Relaxed structures from a DFT study of one Ne atom in amorphous SiO2 with one OH group to six Si (modelled as Si36O75H6)

They can include metastable forms, forms that only their symmetry keeps from distorting, and reference structures, such as a clean host or a free molecule. Many lattices were held, and may come from another functional. Learned potentials proposed many of the starting structures, and made any amorphous part.

A cell of the film with one added Ne (6 H, 1 Ne, 75 O and 36 Si atoms), relaxed in r2SCAN+rVV10:
118
Lattice="11.6697 0.0801 -0.1627 0.0801 11.7104 -0.3259 -0.1618 -0.3244 12.2447" pbc="T T T"
O 9.565 11.695 -0.385
O 8.01 6.92 -0.183
O 2.028 2.814 -0.091
Si 1.985 4.407 0.145
O 1.634 8.537 0.147
Si 1.702 1.276 0.26
O 0.129 1.064 0.378
Si 5.356 2.583 0.446
O 9.588 2.549 0.546
O 6.95 2.655 0.632
O 4.852 1.052 0.713
Si 10.303 1.099 0.794
Si 8.295 7.069 1.393
O 4.632 3.54 1.517
O 2.406 0.821 1.65
O 2.243 4.723 1.707
O 9.7 6.311 1.737
Si 1.312 8.599 1.739
O 4.298 10.627 1.828
Si 3.963 0.487 1.968
O 8.482 8.583 1.984
O 0.357 9.882 1.992
O 0.564 7.2 2.118
O 7.023 6.397 2.168
O 10.322 0.799 2.378
Si 3.678 4.488 2.417
O 4.419 5.891 2.587
O 5.287 8.349 2.637
O 2.668 8.72 2.623
Si 10.928 6.743 2.728
H 0.414 10.412 2.799
Si 4.104 9.415 2.886
Si 5.674 6.813 2.962
O 4.37 1.248 3.312
Ne 7.364 2.641 3.442
Si 9.04 8.817 3.505
O 11.296 5.451 3.609
O 10.401 7.952 3.683
O 11.057 2.873 3.846
O 3.405 3.723 3.803
Si 10.715 1.294 3.859
O 9.293 10.351 3.889
Si 3.865 2.303 4.414
O 4.213 9.971 4.411
O 0.384 0.39 4.496
O 7.968 8.24 4.55
Si 10.746 4.283 4.558
O 5.917 6.625 4.556
O 7.057 -0.046 4.929
O 9.52 1.051 4.924
O 9.152 4.42 4.902
Si 8.693 11.448 4.932
O 2.612 1.694 5.21
O 5.158 2.531 5.326
Si 7.021 7.363 5.484
H 6.357 0.086 5.583
Si 1.471 0.666 5.681
O 2.234 10.969 5.788
Si 3.77 10.436 5.895
O 11.518 4.38 5.983
Si 8.343 4.721 6.283
O 7.837 6.244 6.297
O 7.128 3.708 6.534
O 6.338 8.37 6.518
O 8.906 11.01 6.485
Si 5.579 3.298 6.666
O 4.619 -0.026 6.751
O 4.617 4.594 6.809
O 0.727 1.371 6.914
O 3.951 9.243 6.976
O 9.382 4.592 7.53
Si 11.005 4.591 7.503
Si 5.187 8.405 7.639
O 11.143 10.318 7.688
O 2.416 5.761 7.842
Si 9.833 11.269 7.782
O 5.387 2.243 7.88
O 1.1 8.137 7.851
Si 4.007 5.493 8.003
O 4.707 6.932 8.042
O 10.189 1.125 8.101
O 11.521 5.966 8.133
Si 4.796 0.776 8.181
Si -0.012 1.703 8.302
O 11.542 3.37 8.411
Si 1.255 6.661 8.514
Si 0.67 9.491 8.64
O 1.958 10.465 8.715
O 5.834 9.071 8.946
O 3.379 0.883 8.96
O 5.828 -0.031 9.108
H 8.234 5.684 9.059
O 9.094 10.979 9.176
O 4.29 4.615 9.316
O 0.832 1.124 9.533
O 7.401 5.824 9.53
Si 2.14 0.186 9.725
Si 5.843 10.419 9.82
O 1.497 6.869 10.106
O 0.222 9.131 10.162
O 8.024 1.402 10.746
O 4.48 10.358 10.666
O 7.126 10.607 10.787
Si 8.364 -0.197 10.879
Si 4.455 4.354 10.88
Si 7.28 5.427 11.09
Si 0.593 7.836 11.081
O 4.787 2.779 11.2
H -0.034 4.261 11.178
O 2.23 0.075 11.334
O 10.852 7.238 11.334
H 4.359 11.034 11.348
O 8.106 4.039 11.358
O 5.702 5.227 11.439
O 3.056 4.75 11.58
H 10.941 6.396 11.81
Si 8.088 2.531 11.924
O 0.368 4.661 11.961

A cell of the film with one added Ne (6 H, 1 Ne, 75 O and 36 Si atoms), relaxed in r2SCAN+rVV10:
118
Lattice="11.6697 0.0801 -0.1627 0.0801 11.7104 -0.3259 -0.1618 -0.3244 12.2447" pbc="T T T"
O 9.518 11.66 -0.35
O 1.983 2.806 -0.091
O 8.01 6.874 -0.149
Si 1.979 4.411 0.063
O 1.556 8.593 0.213
Si 1.658 1.267 0.256
O 0.087 1.027 0.375
Si 5.33 2.558 0.439
O 9.542 2.51 0.539
O 6.922 2.625 0.648
O 4.81 1.034 0.715
Si 10.267 1.074 0.811
Si 8.279 7.039 1.426
O 4.597 3.537 1.481
O 2.36 0.814 1.648
Ne 11.579 3.662 1.627
O 2.251 4.796 1.607
O 9.673 6.268 1.795
Si 1.25 8.599 1.808
O 4.242 10.608 1.827
Si 3.914 0.469 1.966
O 8.478 8.561 1.994
O 0.286 9.862 2.116
O 6.997 6.393 2.201
O 0.521 7.183 2.165
O 10.304 0.841 2.408
Si 3.642 4.491 2.373
O 4.404 5.871 2.61
O 5.246 8.339 2.652
O 2.625 8.703 2.663
Si 10.894 6.719 2.787
Si 4.061 9.404 2.897
H 0.379 10.405 2.912
Si 5.644 6.808 2.987
O 4.321 1.228 3.311
Si 9.012 8.806 3.52
O 3.31 3.694 3.731
O 11.268 5.44 3.686
O 10.357 7.927 3.733
Si 10.668 1.291 3.912
O 9.268 10.338 3.901
O 11.022 2.861 4.004
Si 3.814 2.308 4.388
O 4.167 9.974 4.416
O 0.34 0.378 4.531
O 5.877 6.628 4.583
O 7.916 8.25 4.551
O 7.089 11.618 4.625
Si 10.707 4.294 4.657
O 9.456 1.028 4.95
O 9.109 4.435 4.974
Si 8.645 11.414 4.954
O 2.579 1.705 5.22
O 5.125 2.574 5.271
Si 6.976 7.386 5.501
H 6.304 0.012 5.604
Si 1.434 0.684 5.702
O 2.197 10.989 5.814
Si 3.726 10.436 5.898
O 11.468 4.44 6.084
Si 8.285 4.756 6.341
O 7.795 6.284 6.337
O 6.29 8.41 6.516
O 8.863 10.967 6.506
Si 5.511 3.309 6.641
O 7.056 3.755 6.569
O 4.598 -0.04 6.742
O 4.511 4.58 6.77
O 0.689 1.408 6.926
O 3.889 9.241 6.978
O 9.313 4.631 7.603
Si 10.939 4.601 7.601
Si 5.132 8.409 7.632
O 11.112 10.282 7.693
O 5.327 2.235 7.84
Si 9.799 11.229 7.796
O 1.059 8.096 7.91
Si 3.98 5.477 8.003
O 2.378 5.722 7.96
O 4.667 6.921 7.995
O 10.151 1.085 8.104
Si 4.763 0.765 8.17
Si -0.063 1.687 8.32
O 11.487 5.935 8.292
O 11.448 3.343 8.473
Si 1.225 6.642 8.618
Si 0.631 9.468 8.669
O 1.923 10.437 8.732
O 3.344 0.857 8.949
O 5.766 9.061 8.952
O 5.802 -0.036 9.098
H 8.218 5.634 9.071
O 9.079 10.939 9.202
O 4.393 4.594 9.277
O 0.8 1.099 9.532
O 7.405 5.831 9.558
Si 2.109 0.164 9.727
Si 5.803 10.415 9.815
O 1.484 6.909 10.195
O 0.169 9.145 10.196
Si 8.414 11.474 10.572
O 7.983 1.359 10.749
O 4.438 10.381 10.66
Si 4.483 4.315 10.844
O 7.087 10.575 10.783
H 0.033 4.329 10.998
Si 7.274 5.402 11.106
Si 0.542 7.868 11.14
O 4.799 2.739 11.176
O 2.197 0.069 11.336
O 8.079 3.997 11.347
H 4.335 11.054 11.348
O 10.806 7.252 11.378
O 3.051 4.701 11.467
O 5.697 5.196 11.46
O 0.386 4.682 11.827
H 10.901 6.385 11.806
Si 8.049 2.493 11.92

A cell of the film with one added Ne (6 H, 1 Ne, 75 O and 36 Si atoms), relaxed in r2SCAN+rVV10:
118
Lattice="12.0737 -0.1073 0.0112 -0.1102 12.2191 0.2477 0.0128 0.2441 11.6212" pbc="T T T"
O 5.669 4.131 0.229
O 10.564 4.152 0.226
Si 4.097 4.444 0.207
Si 12.014 3.468 0.322
O 5.143 8.585 0.622
O 11.831 1.924 0.712
O 7.689 2.511 0.682
Si 11.218 7.582 0.665
O 2.621 9.277 0.775
Si 7.316 0.952 0.906
Si 7.143 4.016 0.868
O 7.744 8.404 0.92
O 5.708 0.751 0.955
O 10.344 8.805 1.256
O 0.827 4.334 1.461
Si 4.02 9.216 1.582
O 3.475 4.237 1.685
O 3.228 0.673 1.829
H 0.087 5.96 1.827
O 11.795 6.75 1.942
O 10.244 12.16 1.881
Si 4.71 0.05 2.017
Si 11.437 1.06 2.021
Si 8.888 8.768 1.964
O 4.529 10.682 2.035
O 7.934 0.519 2.367
O 7.103 4.468 2.412
O 0.678 0.393 2.507
Si 2.084 4.065 2.491
O 8.526 10.221 2.544
Si 2.105 0.981 2.946
O 3.788 8.293 2.884
Si 9.046 11.701 2.862
O 1.976 2.588 3.114
O 8.9 7.661 3.144
H 0.736 7.819 3.083
O 10.847 2.048 3.166
O 5.251 0.399 3.494
O 1.951 5.156 3.647
O 1.199 8.454 3.662
Si 7.293 3.948 3.93
O 8.802 3.418 4.104
Si 2.732 8.331 4.127
O 6.25 2.753 4.185
O 2.482 0.284 4.338
O 9.622 11.693 4.383
Si 10.246 2.806 4.455
Si 5.68 1.359 4.717
Si 9.48 7.658 4.656
O 11.239 4.022 4.843
O 10.676 6.592 4.783
O 6.991 5.148 4.949
O 10.032 9.14 4.992
O 3.044 9.644 5.013
O 3.018 7.031 5.057
Si 2.257 5.618 5.184
Si 9.541 10.566 5.545
O 6.8 0.599 5.619
O 4.359 1.617 5.624
O 10.109 1.827 5.739
Si 11.344 5.418 5.663
O 8.295 7.307 5.687
O 5.47 10.484 5.672
Si 3.056 0.665 5.794
O 3.203 4.569 5.948
O 0.827 5.806 5.932
O 8.01 10.508 6.036
Si 7.25 6.172 6.168
Si 3.977 10.13 6.217
Si 6.656 11.294 6.405
O 1.889 1.486 6.532
O 5.855 6.862 6.585
H 2.887 4.038 6.69
O 3.387 11.526 6.81
O 10.447 10.895 6.856
O 10.562 5.33 7.076
H 0.314 10.419 7.097
O 4.187 8.945 7.296
Si 10.178 1.94 7.355
O 7.92 5.385 7.426
Si 5.315 7.862 7.739
O 1.037 10.484 7.737
O 11.733 2.178 7.758
Si 1.203 1.862 7.937
O 9.289 3.179 7.878
O 9.579 0.598 8.037
Si 9.324 4.794 7.968
O 6.487 11.256 8.034
O 6.649 8.664 8.222
Si 9.934 11.266 8.379
O 2.06 3.129 8.486
O 1.302 0.591 8.914
O 4.586 6.961 8.856
Si 7.149 10.041 8.901
O 8.755 10.275 8.862
Si 0.72 11.254 9.127
O 2.345 5.644 9.273
O 11.182 11.099 9.377
O 9.564 5.23 9.497
Ne 4.359 0.27 9.664
Si 2.114 4.117 9.761
Si 3.361 6.779 9.872
O 2.62 8.181 10.102
O 1.526 10.565 10.32
O 0.689 3.972 10.513
O 6.706 10.003 10.473
O 6.649 7.358 10.604
O 3.324 3.716 10.775
H 7.094 6.587 10.992
Si 9.637 5.461 11.079
Si 1.795 9.174 11.069
O 7.965 0.319 11.332
O 3.856 6.207 11.317
H 7.384 11.747 11.271
O 10.237 6.927 11.365
O 0.377 8.479 11.393
Si 6.56 8.7 11.48
O 8.133 5.29 11.685

A cell of the film with one added Ne (6 H, 1 Ne, 75 O and 36 Si atoms), relaxed in r2SCAN+rVV10:
118
Lattice="12.0737 -0.1073 0.0112 -0.1102 12.2191 0.2477 0.0128 0.2441 11.6212" pbc="T T T"
O 5.665 4.128 0.222
O 10.559 4.15 0.227
Si 4.093 4.445 0.202
Si 12.01 3.468 0.319
O 5.141 8.588 0.617
O 11.831 1.924 0.708
O 7.688 2.509 0.67
Si 11.216 7.578 0.662
O 2.62 9.276 0.773
O 5.712 0.743 0.946
Si 7.319 0.949 0.896
Si 7.139 4.012 0.862
O 7.742 8.399 0.919
O 10.342 8.803 1.249
O 0.825 4.333 1.457
Si 4.018 9.216 1.579
O 3.473 4.239 1.681
O 3.234 0.676 1.826
H 0.083 5.958 1.826
O 11.789 6.747 1.941
O 10.248 12.159 1.877
Si 4.714 0.049 2.013
Si 11.44 1.06 2.018
Si 8.888 8.767 1.96
O 4.529 10.681 2.035
O 7.939 0.519 2.358
O 7.1 4.461 2.407
O 0.683 0.394 2.503
Si 2.082 4.066 2.487
O 8.527 10.221 2.537
Si 2.108 0.983 2.942
O 3.786 8.292 2.88
Si 9.049 11.7 2.857
O 1.977 2.59 3.111
O 8.902 7.662 3.142
H 0.735 7.817 3.08
O 10.852 2.05 3.164
O 5.257 0.399 3.489
O 1.947 5.158 3.642
O 1.198 8.452 3.659
Si 7.295 3.946 3.926
O 8.806 3.421 4.098
Si 2.731 8.329 4.123
O 6.255 2.75 4.185
O 2.482 0.285 4.334
O 9.62 11.693 4.379
Si 10.249 2.807 4.452
Si 5.682 1.358 4.716
Si 9.48 7.659 4.654
O 11.241 4.022 4.846
O 10.676 6.592 4.782
O 6.993 5.149 4.943
O 10.033 9.14 4.99
O 3.043 9.643 5.01
O 3.018 7.03 5.054
Si 2.256 5.618 5.18
Si 9.542 10.567 5.542
O 6.798 0.598 5.621
O 4.36 1.617 5.62
O 10.108 1.825 5.734
Si 11.344 5.419 5.664
O 8.294 7.307 5.684
O 5.471 10.48 5.668
Si 3.056 0.664 5.791
O 3.199 4.563 5.941
O 0.827 5.809 5.931
O 8.011 10.508 6.033
Si 7.249 6.171 6.163
Si 3.978 10.128 6.213
Si 6.655 11.291 6.403
O 1.889 1.484 6.532
O 5.854 6.859 6.581
H 2.884 4.04 6.688
O 3.389 11.525 6.805
O 10.447 10.897 6.853
O 10.563 5.334 7.077
H 0.31 10.423 7.099
Si 10.175 1.938 7.35
O 4.189 8.945 7.293
O 7.919 5.383 7.422
Si 5.315 7.859 7.735
O 1.035 10.491 7.736
O 11.73 2.168 7.756
Si 1.203 1.861 7.936
O 9.291 3.181 7.871
O 9.567 0.599 8.03
Si 9.324 4.795 7.965
O 6.485 11.249 8.032
O 6.65 8.659 8.22
Si 9.931 11.268 8.375
O 2.053 3.135 8.481
O 1.309 0.593 8.918
Ne 6.604 1.925 8.929
O 4.585 6.958 8.852
Si 7.15 10.036 8.898
O 8.756 10.272 8.858
Si 0.718 11.259 9.128
O 2.339 5.649 9.27
O 11.179 11.109 9.374
O 9.56 5.227 9.495
Si 2.107 4.122 9.756
Si 3.359 6.78 9.868
O 2.621 8.184 10.097
O 1.516 10.563 10.323
O 0.681 3.977 10.509
O 6.711 9.999 10.471
O 6.645 7.354 10.603
O 3.317 3.719 10.77
H 7.091 6.582 10.989
Si 9.633 5.459 11.077
Si 1.792 9.173 11.067
O 7.974 0.317 11.323
O 3.854 6.208 11.314
H 7.397 11.742 11.264
O 10.235 6.925 11.361
O 0.378 8.47 11.391
Si 6.559 8.696 11.478
O 8.128 5.29 11.682

A cell of the film with one added Ne (6 H, 1 Ne, 75 O and 36 Si atoms), relaxed in r2SCAN+rVV10:
118
Lattice="12.0737 -0.1073 0.0112 -0.1102 12.2191 0.2477 0.0128 0.2441 11.6212" pbc="T T T"
O 10.595 4.119 0.222
O 5.698 4.183 0.215
Si 4.115 4.442 0.201
Si 12.041 3.428 0.311
O 5.232 8.557 0.628
O 11.852 1.887 0.705
O 7.689 2.544 0.719
O 2.725 9.317 0.741
Si 11.273 7.509 0.771
Si 7.254 0.995 0.88
Si 7.158 4.054 0.885
O 7.844 8.347 0.852
O 5.64 0.847 0.958
O 0.868 4.283 1.446
O 10.406 8.696 1.431
O 10.305 -0.038 1.595
Si 4.109 9.221 1.566
O 3.51 4.191 1.679
O 3.173 0.547 1.813
H 0.144 5.841 1.857
Si 4.699 0.048 2.005
Si 11.413 1.045 2.014
O 11.824 6.615 2.013
Si 8.891 8.714 1.993
O 4.652 10.682 2.002
O 7.866 0.47 2.312
O 7.097 4.505 2.43
O 0.628 0.349 2.526
Si 2.118 4.006 2.481
O 8.516 10.193 2.498
Si 9.002 11.686 2.811
Si 2.074 0.909 2.937
O 3.844 8.313 2.872
O 2 2.522 3.084
H 0.763 7.745 3.09
O 10.842 2.052 3.151
O 8.778 7.635 3.195
O 5.211 0.419 3.487
O 1.977 5.086 3.645
O 1.238 8.435 3.592
Si 7.283 3.951 3.938
O 8.777 3.375 4.092
Si 2.761 8.32 4.091
O 6.215 2.773 4.181
O 2.455 0.235 4.338
O 9.584 11.704 4.329
Si 10.239 2.806 4.442
Si 5.646 1.377 4.709
Si 9.425 7.66 4.681
O 11.212 4.043 4.812
O 10.634 6.607 4.791
O 7.024 5.142 4.979
O 3.031 7.007 5.006
O 9.993 9.148 4.953
O 3.041 9.627 4.999
Si 2.257 5.604 5.168
Si 9.522 10.584 5.498
O 6.762 0.613 5.611
O 4.319 1.623 5.61
Si 11.327 5.429 5.645
O 10.135 1.84 5.738
O 5.461 10.479 5.662
Si 3.034 0.648 5.782
O 8.278 7.321 5.757
O 0.814 5.826 5.882
O 3.187 4.582 5.987
O 7.998 10.537 6.009
Si 7.248 6.159 6.21
Si 3.97 10.118 6.205
Si 6.639 11.306 6.391
O 1.858 1.465 6.513
O 5.835 6.819 6.612
H 2.855 4.05 6.721
O 10.458 10.92 6.784
O 3.383 11.516 6.8
O 10.57 5.324 7.072
H 0.388 10.372 7.072
O 4.176 8.929 7.28
Si 10.186 1.937 7.356
O 7.927 5.375 7.465
Si 5.301 7.85 7.741
O 1.082 10.42 7.744
O 11.737 2.149 7.79
Si 1.212 1.836 7.937
O 9.309 3.178 7.894
O 9.562 0.59 8.005
Si 9.344 4.794 7.986
O 6.487 11.253 8.022
O 6.639 8.659 8.196
Si 9.94 11.263 8.308
O 2.083 3.102 8.475
O 8.771 10.249 8.772
O 1.344 0.553 8.898
O 4.575 6.974 8.879
Si 7.165 10.03 8.865
Si 0.735 11.223 9.108
O 2.347 5.625 9.266
O 11.194 11.104 9.296
O 9.6 5.24 9.51
Si 2.138 4.093 9.75
Si 3.342 6.772 9.88
O 2.586 8.166 10.105
O 1.471 10.534 10.345
O 6.762 9.982 10.448
O 0.716 3.927 10.503
O 6.688 7.335 10.559
O 3.36 3.71 10.758
H 7.133 6.563 10.944
Si 9.681 5.455 11.096
Si 1.814 9.169 11.107
O 7.841 0.425 11.237
H 7.312 11.811 11.219
O 3.83 6.204 11.331
Ne 9.593 10.76 11.347
O 10.31 6.905 11.403
Si 6.629 8.671 11.448
O 0.439 8.457 11.546
O 8.176 5.305 11.708

A cell of the film with one added Ne (6 H, 1 Ne, 75 O and 36 Si atoms), relaxed in r2SCAN+rVV10:
118
Lattice="12.0737 -0.1073 0.0112 -0.1102 12.2191 0.2477 0.0128 0.2441 11.6212" pbc="T T T"
O 5.656 4.143 0.245
Si 4.083 4.461 0.225
Si 12.001 3.481 0.344
O 10.551 4.166 0.251
O 5.138 8.594 0.648
O 11.82 1.937 0.73
O 7.677 2.523 0.704
Si 11.21 7.594 0.681
O 2.615 9.284 0.793
Si 7.312 0.962 0.929
Si 7.129 4.028 0.886
O 7.741 8.409 0.939
O 5.706 0.752 0.977
O 10.339 8.819 1.273
O 0.815 4.345 1.484
Si 4.011 9.223 1.604
O 10.351 -0.054 1.653
O 3.463 4.257 1.704
H 0.077 5.971 1.844
O 3.227 0.685 1.852
Si 4.706 0.056 2.04
Si 11.432 1.069 2.038
O 11.787 6.763 1.958
Si 8.884 8.778 1.983
O 4.519 10.688 2.058
O 7.933 0.53 2.389
O 7.087 4.481 2.43
O 0.676 0.405 2.521
Si 2.074 4.079 2.512
O 8.519 10.23 2.563
O 3.776 8.3 2.904
Si 9.043 11.709 2.883
Si 2.1 0.994 2.966
O 1.971 2.601 3.133
H 0.727 7.829 3.104
O 10.841 2.053 3.187
O 8.9 7.671 3.163
O 5.249 0.403 3.516
O 1.941 5.168 3.67
O 1.189 8.463 3.685
Si 7.287 3.958 3.946
O 8.8 3.438 4.11
Si 2.723 8.34 4.149
O 6.251 2.757 4.202
O 2.472 0.298 4.36
O 9.618 11.699 4.404
Si 10.239 2.818 4.47
Si 5.677 1.366 4.738
Si 9.477 7.666 4.676
O 10.674 6.599 4.805
O 11.239 4.029 4.858
O 6.983 5.154 4.971
O 10.03 9.147 5.015
O 3.036 9.654 5.033
O 3.008 7.042 5.081
Si 2.25 5.628 5.207
O 6.794 0.606 5.642
O 4.354 1.629 5.64
Si 9.536 10.573 5.566
Si 11.339 5.422 5.683
O 8.29 7.312 5.704
O 5.465 10.489 5.69
Si 3.051 0.677 5.815
O 10.09 1.844 5.757
O 3.199 4.58 5.969
O 0.821 5.812 5.958
O 8.005 10.515 6.057
Si 7.243 6.18 6.187
Si 3.972 10.14 6.236
Si 6.65 11.299 6.425
O 1.887 1.5 6.557
O 5.849 6.872 6.602
H 2.882 4.045 6.708
O 3.385 11.538 6.827
O 10.441 10.904 6.878
O 10.552 5.328 7.092
H 0.303 10.432 7.123
O 4.182 8.956 7.316
Si 10.164 1.95 7.374
O 7.912 5.396 7.448
O 11.721 2.186 7.773
Si 5.308 7.87 7.757
O 1.031 10.508 7.757
O 9.277 3.186 7.906
Si 1.193 1.877 7.958
Si 9.315 4.802 7.99
O 9.567 0.606 8.052
O 6.48 11.26 8.054
O 6.644 8.67 8.243
Ne 10.91 8.052 8.346
Si 9.926 11.275 8.399
O 2.044 3.149 8.506
O 1.294 0.608 8.939
O 4.577 6.968 8.871
Si 7.142 10.047 8.922
O 8.748 10.284 8.884
Si 0.711 11.271 9.15
O 2.327 5.664 9.292
O 11.173 11.113 9.4
O 9.559 5.243 9.516
Si 2.096 4.137 9.78
Si 3.35 6.794 9.888
O 2.614 8.199 10.114
O 1.515 10.579 10.344
O 0.672 3.991 10.533
O 6.701 10.009 10.495
O 6.637 7.365 10.625
O 3.306 3.735 10.794
H 7.083 6.592 11.009
Si 9.626 5.474 11.099
Si 1.787 9.187 11.086
O 3.845 6.224 11.334
H 7.39 11.759 11.293
O 7.968 0.333 11.354
O 10.225 6.941 11.384
O 0.369 8.486 11.406
Si 6.553 8.706 11.503
O 8.121 5.3 11.701

A cell of the film with one added Ne (6 H, 1 Ne, 75 O and 36 Si atoms), relaxed in r2SCAN+rVV10:
118
Lattice="11.9688 -0.2539 -0.1469 -0.2523 11.9555 0.0988 -0.1467 0.0987 11.6706" pbc="T T T"
Si 11.29 1.601 -0.05
O 10.846 9.976 -0.038
O 3.466 0.851 0.068
O 7.766 3.177 0.084
O 5.159 3.316 0.319
Si 8.041 4.779 0.289
O 0.903 1.606 0.375
Si -0.017 4.67 0.36
Si 4.955 9.153 0.364
O 6.606 5.488 0.543
O 4.865 10.771 0.655
Si 5.131 4.855 0.836
O 10.561 1.171 1.324
O 8.834 8.838 1.293
O 9.034 5.115 1.53
O 5.406 8.386 1.702
O 11.59 4.315 1.798
Ne 1.806 6.991 2.075
H 5.629 0.068 2.253
H 6.149 8.673 2.252
O 4.772 4.89 2.387
Si 10.156 4.569 2.538
Si 10.843 0.19 2.581
O 5.435 0.955 2.587
O 9.49 10.983 2.671
O 0.078 11.704 2.729
Si 9.09 9.423 2.783
O 2.867 0.343 2.915
O 9.532 3.243 3.234
Si 4.139 1.155 3.538
H 10.279 7.634 3.56
O 10.239 8.603 3.563
O 7.659 9.418 3.582
Si 1.39 11.441 3.625
O 3.872 2.74 3.697
O 10.529 5.615 3.744
Si 4.579 4.207 3.83
O 1.738 9.844 3.819
O 10.668 1.033 3.983
Si 10.134 2.47 4.526
O 6.046 4.108 4.493
O 3.601 5.209 4.632
O 1.036 5.634 4.902
O 1.338 0.063 5.009
O 4.378 0.509 5.024
Si 11.457 5.105 5.01
O 4.072 9.774 4.953
O 11.26 3.483 5.13
Si 2.561 9.214 5.095
Si 7.55 10.047 5.095
H 9.215 11.635 5.136
O 6.305 11.059 5.194
O 2.612 7.62 5.275
H 6.212 3.788 5.391
Si 2.5 6.011 5.463
O 8.906 10.805 5.52
Si 4.76 11.07 5.64
O 9.05 2.19 5.702
O 7.354 8.835 6.14
O 10.965 5.944 6.298
O 1.897 9.885 6.446
Si 0.996 11.251 6.519
O 11.447 10.548 6.624
O 2.665 5.538 7.018
Si 8.601 2.862 7.119
O 7.002 3.145 7.088
O 8.477 6.675 7.102
O 4.52 10.918 7.231
O 9.356 4.247 7.336
Si 9.791 5.781 7.4
Si 8.158 8.231 7.396
O 1.758 0.341 7.538
O 1.905 3.043 7.476
O 4.483 3.646 7.558
O 9.591 8.94 7.605
Si 2.983 4.198 7.881
Si 10.522 10.204 7.892
O 5.552 1.232 8.013
O 11.625 1.565 8.046
Si 5.763 2.817 8.093
Si 1.284 1.739 8.206
H 2.276 9.147 8.299
O 9.646 11.492 8.305
O 9.001 1.927 8.376
Si 5.088 11.654 8.544
O 7.272 8.411 8.733
Si 10.268 0.998 8.759
O 10.399 6.172 8.838
O 6.472 10.931 8.967
O 11.526 9.877 9.115
O 2.678 9.203 9.176
O 2.885 4.486 9.466
O 6.13 3.224 9.608
O 1.863 1.739 9.705
Si 6.936 9.607 9.773
O 4.118 11.622 9.839
O 2.056 6.823 10.178
O 10.531 0.897 10.356
Si 9.953 6.343 10.376
Si 2.247 8.39 10.498
O 8.616 5.462 10.636
O 8.251 10.047 10.611
Si 2.552 5.412 10.746
O 9.635 7.871 10.719
O 5.817 9.05 10.782
Si 0.025 10.195 10.803
O 1.053 11.406 11.015
Si 1.834 0.953 11.113
O 0.82 8.841 11.129
O 5.976 1.129 11.247
Si 6.205 2.723 11.153
O 10.991 3.265 11.231
Si 4.656 0.175 11.26
O 11.179 5.875 11.306
Si 9.316 9.233 11.504
O 3.86 5.704 11.639
O 3.369 8.676 11.619
O 1.41 4.719 11.683

A cell of the film with one added Ne (6 H, 1 Ne, 75 O and 36 Si atoms), relaxed in r2SCAN+rVV10:
118
Lattice="11.9688 -0.2539 -0.1469 -0.2523 11.9555 0.0988 -0.1467 0.0987 11.6706" pbc="T T T"
Si 11.298 1.598 -0.054
O 10.863 9.965 -0.037
O 3.475 0.851 0.066
O 7.773 3.173 0.077
O 5.167 3.307 0.32
Si 8.045 4.775 0.285
O 0.911 1.604 0.371
Si -0.015 4.669 0.358
Si 4.972 9.151 0.363
O 6.61 5.481 0.546
O 4.871 10.768 0.654
Si 5.137 4.845 0.84
O 10.571 1.166 1.321
O 8.85 8.829 1.292
O 9.041 5.109 1.524
O 5.43 8.388 1.7
O 11.597 4.315 1.797
H 5.633 0.061 2.245
H 6.169 8.683 2.252
O 4.782 4.878 2.391
Si 10.161 4.565 2.535
Si 10.854 0.186 2.578
O 5.446 0.947 2.588
O 9.501 10.979 2.665
O 0.089 11.699 2.727
Si 9.101 9.419 2.781
O 2.88 0.33 2.911
O 9.54 3.237 3.229
Si 4.148 1.145 3.538
H 10.286 7.632 3.562
O 10.246 8.601 3.567
O 7.668 9.418 3.576
Si 1.4 11.432 3.622
O 3.875 2.729 3.696
O 10.53 5.612 3.741
Si 4.58 4.196 3.834
O 1.745 9.835 3.818
O 10.677 1.029 3.981
Si 10.141 2.465 4.522
O 6.042 4.099 4.506
O 3.594 5.196 4.629
O 1.034 5.639 4.906
O 1.348 0.057 5.005
O 4.386 0.5 5.026
Si 11.455 5.104 5.009
O 4.083 9.767 4.951
O 11.263 3.481 5.13
Si 2.572 9.207 5.093
Si 7.562 10.044 5.091
H 9.224 11.637 5.133
O 6.316 11.054 5.194
O 2.624 7.614 5.274
H 6.206 3.778 5.403
Si 2.502 6.005 5.463
O 8.918 10.805 5.515
Si 4.771 11.062 5.64
O 9.055 2.185 5.696
O 7.373 8.83 6.133
O 10.958 5.942 6.295
O 1.909 9.88 6.444
Si 1.011 11.248 6.516
O 11.462 10.548 6.626
O 2.669 5.535 7.018
Si 8.605 2.853 7.114
O 7.006 3.132 7.086
O 8.474 6.67 7.114
O 4.536 10.906 7.232
O 9.355 4.239 7.336
Si 9.789 5.774 7.402
Si 8.173 8.232 7.394
O 1.776 0.338 7.532
O 1.909 3.04 7.474
O 4.488 3.644 7.554
O 9.615 8.928 7.593
Si 2.988 4.194 7.88
Si 10.539 10.194 7.892
O 5.541 1.229 8.008
O 11.634 1.55 8.039
Si 5.764 2.811 8.091
Si 1.293 1.732 8.202
H 2.295 9.142 8.296
O 9.656 11.477 8.308
O 9.01 1.914 8.368
Si 5.093 11.652 8.544
O 7.295 8.435 8.73
Si 10.277 0.987 8.755
O 10.405 6.161 8.837
O 6.484 10.947 8.976
Ne 5.509 6.205 9.076
O 11.541 9.868 9.116
O 2.696 9.2 9.174
O 2.889 4.475 9.466
O 6.134 3.216 9.605
O 1.869 1.732 9.702
Si 6.954 9.623 9.776
O 4.121 11.615 9.838
O 2.076 6.818 10.17
O 10.541 0.893 10.352
Si 9.954 6.341 10.372
Si 2.267 8.384 10.494
O 8.613 5.464 10.631
O 8.266 10.059 10.619
Si 2.56 5.406 10.745
O 9.638 7.872 10.708
O 5.835 9.055 10.779
Si 0.042 10.185 10.804
O 1.066 11.399 11.018
Si 1.843 0.949 11.111
Si 6.212 2.716 11.15
O 0.84 8.833 11.128
O 5.984 1.122 11.244
O 10.995 3.263 11.23
Si 4.662 0.171 11.258
O 11.177 5.874 11.306
Si 9.329 9.231 11.503
O 3.864 5.692 11.645
O 3.39 8.664 11.616
O 1.411 4.723 11.682
